Relaxed surfaces of MgGeAs2 (I-42d)

Miller indices refer to the conventional cell with roughly a = 6.0 Å, c = 11.1 Å. A slab's termination, or an adsorbate's site, needn't be the most stable one. Unless it was free, the lattice is the bulk crystal's, which may come from another functional.

A (110) slab with H2O added as an adsorbate (8 As, 4 Ge, 2 H, 4 Mg and 1 O atoms), relaxed in r2SCAN with the first 8 atoms held:
19
Lattice="6.9694 0 0 -1.869 6.7141 0 0 0 20.8567" pbc="T T F"
As 2.805 5.99 5.6
As -0.021 2.415 5.949
Mg 2.381 3.527 6.381
Ge 6.646 0.06 6.494
As -0.652 5.743 8.024
Mg 1.854 6.649 7.992
Ge -0.839 3.294 8.064
As 3.814 2.53 8.281
As 0.302 2.534 10.081
Ge 2.625 3.289 10.278
As 2.815 5.743 10.347
Mg -1.635 6.624 10.348
Ge 3.143 0.057 11.874
Mg -0.909 3.326 12.265
As 3.493 2.412 12.383
As -0.683 5.927 12.739
H 0.344 1.372 13.499
H 1.225 2.615 13.496
O 0.282 2.353 13.586

A (110) slab (8 As, 4 Ge and 4 Mg atoms), relaxed in r2SCAN with the first 8 atoms held:
16
Lattice="6.9694 0 0 -1.869 6.7141 0 0 0 20.8567" pbc="T T F"
As 2.805 5.99 5.6
As -0.021 2.415 5.949
Mg 2.381 3.527 6.381
Ge 6.646 0.06 6.494
As -0.652 5.743 8.024
Mg 1.854 6.649 7.992
Ge -0.839 3.294 8.064
As 3.814 2.53 8.281
As 0.335 2.535 10.074
Ge 2.652 3.3 10.292
As 2.838 5.75 10.333
Mg -1.623 6.653 10.365
Ge 3.169 0.067 11.865
Mg 5.875 3.534 11.978
As 3.473 2.423 12.407
As -0.672 5.999 12.757

A (102) slab with H2O added as an adsorbate (16 As, 8 Ge, 2 H, 8 Mg and 1 O atoms), relaxed in r2SCAN with the first 16 atoms held:
35
Lattice="5.9621 0 0 0 16.2906 0 0 0 20.6184" pbc="T T F"
As 4.5 2.217 5.621
As 4.771 6.07 5.735
As 4.161 14.208 5.76
As 4.421 9.905 5.929
Mg 5.669 12.232 6.408
Mg 5.641 16.214 6.399
Ge 5.67 3.958 6.523
Ge 5.738 8.044 6.648
Mg 3.075 5.956 7.817
Mg 3.165 1.874 7.903
Ge 3.22 14.117 7.944
Ge 3.07 10.117 7.955
As 1.474 3.92 8.14
As 1.637 8.111 8.11
As 1.734 12.124 8.07
As 1.649 16.025 8.115
As 4.7 1.708 10.026
As 4.637 5.683 10.018
As 4.449 9.894 9.981
As 4.612 14.106 10.019
Ge 0.219 16.031 10.146
Ge 0.125 3.676 10.179
Mg 0.156 11.952 10.206
Mg 0.089 7.852 10.298
Ge 2.774 5.75 11.476
Ge 2.678 9.847 11.592
Mg 2.597 13.885 11.693
Mg 2.946 1.558 12.013
As 1.488 3.874 12.201
As 1.172 15.942 12.333
As 1.791 7.73 12.374
As 1.494 11.592 12.486
H 5.201 0.766 13.154
O 4.354 1.192 13.462
H 4.141 0.762 14.296

A (102) slab (16 As, 8 Ge and 8 Mg atoms), relaxed in r2SCAN with the first 16 atoms held:
32
Lattice="5.9621 0 0 0 16.2906 0 0 0 20.6184" pbc="T T F"
As 4.5 2.217 5.621
As 4.771 6.07 5.735
As 4.161 14.208 5.76
As 4.421 9.905 5.929
Mg 5.669 12.232 6.408
Mg 5.641 16.214 6.399
Ge 5.67 3.958 6.523
Ge 5.738 8.044 6.648
Mg 3.075 5.956 7.817
Mg 3.165 1.874 7.903
Ge 3.22 14.117 7.944
Ge 3.07 10.117 7.955
As 1.474 3.92 8.14
As 1.637 8.111 8.11
As 1.734 12.124 8.07
As 1.649 16.025 8.115
As 4.618 5.71 10.009
As 4.453 9.899 9.98
As 4.63 14.083 10.004
As 4.713 1.695 10.05
Ge 0.087 3.702 10.161
Mg 0.184 11.944 10.215
Ge 0.239 15.992 10.174
Mg 0.095 7.865 10.302
Ge 2.758 5.777 11.47
Ge 2.69 9.861 11.598
Mg 2.686 1.59 11.712
Mg 2.658 13.897 11.717
As 1.439 3.917 12.188
As 1.789 7.75 12.383
As 1.178 15.905 12.357
As 1.517 11.603 12.495
